Relaxed structures from a DFT study of a kink in the A step (close-packed, with a square microfacet) on the (111) surface of Cu (Fm-3m); unreconstructed, from the vicinal (15 13 23) surface with kinks 11.4 Å apart and terraces 8.3 Å wide

They can include metastable forms, forms that only their symmetry keeps from distorting, and reference structures, such as a clean host or a free molecule. Many lattices were held, and may come from another functional.

A slab (103 Cu atoms), relaxed in PBEsol:
103
Lattice="11.5665 0 0 0.2754 8.3667 0 0 0 24" pbc="T T F"
Cu 11.547 1.594 6.164
Cu 9.101 2.054 6.26
Cu 6.636 2.504 6.375
Cu 4.158 2.959 6.483
Cu 1.668 3.381 6.562
Cu 10.755 3.858 6.639
Cu 8.273 4.316 6.761
Cu 5.791 4.769 6.877
Cu 3.305 5.216 6.985
Cu 0.829 5.672 7.093
Cu 9.919 6.13 7.205
Cu 7.439 6.587 7.316
Cu 4.963 7.041 7.427
Cu 2.484 7.503 7.52
Cu 11.575 7.966 7.613
Cu 8.818 0.059 7.716
Cu 6.345 0.516 7.832
Cu 3.881 0.976 7.95
Cu 1.434 1.424 8.092
Cu 10.48 1.894 8.28
Cu 7.993 2.364 8.395
Cu 5.513 2.825 8.506
Cu 3.034 3.292 8.614
Cu 0.556 3.767 8.735
Cu 9.644 4.237 8.851
Cu 7.161 4.701 8.969
Cu 4.681 5.167 9.083
Cu 2.202 5.631 9.188
Cu 11.291 6.097 9.296
Cu 8.813 6.563 9.406
Cu 6.335 7.027 9.52
Cu 3.853 7.489 9.629
Cu 1.373 7.947 9.754
Cu 10.187 0.03 9.886
Cu 7.714 0.495 9.999
Cu 5.241 0.959 10.114
Cu 2.767 1.421 10.23
Cu 0.292 1.882 10.358
Cu 9.375 2.347 10.481
Cu 6.891 2.81 10.599
Cu 4.411 3.276 10.713
Cu 1.935 3.74 10.827
Cu 11.02 4.203 10.95
Cu 8.539 4.668 11.066
Cu 6.059 5.134 11.182
Cu 3.578 5.598 11.296
Cu 1.097 6.059 11.409
Cu 10.184 6.516 11.527
Cu 7.707 6.98 11.642
Cu 5.229 7.444 11.755
Cu 2.753 7.907 11.873
Cu 0 0 12
Cu 9.089 0.46 12.127
Cu 6.613 0.923 12.245
Cu 4.135 1.387 12.358
Cu 1.658 1.851 12.473
Cu 10.745 2.307 12.591
Cu 8.264 2.769 12.704
Cu 5.783 3.233 12.818
Cu 3.303 3.699 12.934
Cu 0.822 4.164 13.05
Cu 9.907 4.627 13.173
Cu 7.431 5.091 13.287
Cu 4.951 5.557 13.401
Cu 2.467 6.02 13.519
Cu 11.549 6.484 13.642
Cu 9.075 6.946 13.77
Cu 6.601 7.408 13.886
Cu 4.128 7.871 14.001
Cu 1.655 8.337 14.114
Cu 10.468 0.42 14.246
Cu 7.989 0.878 14.371
Cu 5.507 1.34 14.48
Cu 3.029 1.803 14.594
Cu 0.551 2.27 14.704
Cu 9.64 2.735 14.812
Cu 7.161 3.2 14.917
Cu 4.681 3.665 15.031
Cu 2.198 4.129 15.149
Cu 11.286 4.6 15.265
Cu 8.808 5.075 15.386
Cu 6.329 5.542 15.494
Cu 3.849 6.003 15.605
Cu 1.362 6.472 15.72
Cu 10.408 6.943 15.908
Cu 7.96 7.391 16.05
Cu 5.497 7.851 16.168
Cu 3.024 8.307 16.284
Cu 0.267 0.401 16.387
Cu 9.357 0.864 16.48
Cu 6.879 1.325 16.573
Cu 4.403 1.779 16.684
Cu 1.923 2.237 16.795
Cu 11.012 2.695 16.907
Cu 8.537 3.15 17.015
Cu 6.051 3.597 17.123
Cu 3.569 4.051 17.239
Cu 1.087 4.508 17.361
Cu 10.174 4.985 17.438
Cu 7.684 5.408 17.517
Cu 5.206 5.863 17.625
Cu 2.741 6.313 17.74
Cu 0.295 6.773 17.836

A slab (78 Cu atoms), relaxed in PBEsol:
78
Lattice="11.5665 0 0 0.2754 8.3667 0 0 0 21" pbc="T T F"
Cu 3.685 7.375 6.13
Cu 1.246 7.836 6.227
Cu 10.346 8.286 6.342
Cu 7.59 0.374 6.454
Cu 5.1 0.795 6.531
Cu 2.622 1.275 6.602
Cu 0.143 1.733 6.717
Cu 9.23 2.185 6.837
Cu 6.742 2.628 6.956
Cu 4.269 3.083 7.065
Cu 1.793 3.542 7.177
Cu 10.88 3.999 7.288
Cu 8.399 4.453 7.401
Cu 5.918 4.912 7.494
Cu 3.443 5.378 7.582
Cu 0.964 5.84 7.685
Cu 10.055 6.296 7.8
Cu 7.588 6.755 7.915
Cu 5.139 7.202 8.056
Cu 2.621 7.677 8.245
Cu 11.701 8.145 8.36
Cu 8.943 0.239 8.473
Cu 6.462 0.707 8.587
Cu 3.989 1.183 8.708
Cu 1.516 1.654 8.817
Cu 10.604 2.117 8.932
Cu 8.123 2.578 9.051
Cu 5.643 3.044 9.168
Cu 3.167 3.51 9.275
Cu 0.688 3.977 9.384
Cu 9.777 4.44 9.493
Cu 7.294 4.899 9.603
Cu 4.815 5.355 9.724
Cu 2.336 5.807 9.85
Cu 11.427 6.274 9.96
Cu 8.948 6.738 10.072
Cu 6.472 7.201 10.192
Cu 4.003 7.667 10.318
Cu 1.519 8.135 10.44
Cu 10.322 0.232 10.56
Cu 7.839 0.699 10.682
Cu 5.37 1.165 10.808
Cu 2.894 1.629 10.928
Cu 0.415 2.093 11.04
Cu 9.506 2.559 11.15
Cu 7.027 3.012 11.276
Cu 4.548 3.468 11.397
Cu 2.065 3.927 11.507
Cu 11.154 4.39 11.616
Cu 8.675 4.856 11.725
Cu 6.199 5.323 11.832
Cu 3.719 5.788 11.949
Cu 1.238 6.25 12.068
Cu 10.326 6.713 12.183
Cu 7.853 7.183 12.292
Cu 5.38 7.66 12.413
Cu 2.899 8.127 12.527
Cu 0.141 0.222 12.64
Cu 9.221 0.69 12.755
Cu 6.703 1.164 12.944
Cu 4.254 1.612 13.085
Cu 1.786 2.07 13.2
Cu 10.878 2.526 13.315
Cu 8.399 2.989 13.418
Cu 5.924 3.454 13.506
Cu 3.443 3.914 13.599
Cu 0.961 4.368 13.712
Cu 10.049 4.825 13.823
Cu 7.573 5.284 13.935
Cu 5.099 5.738 14.044
Cu 2.612 6.182 14.163
Cu 11.698 6.634 14.283
Cu 9.22 7.091 14.398
Cu 6.742 7.572 14.469
Cu 4.252 7.993 14.546
Cu 1.496 0.08 14.658
Cu 10.595 0.53 14.773
Cu 8.156 0.992 14.87
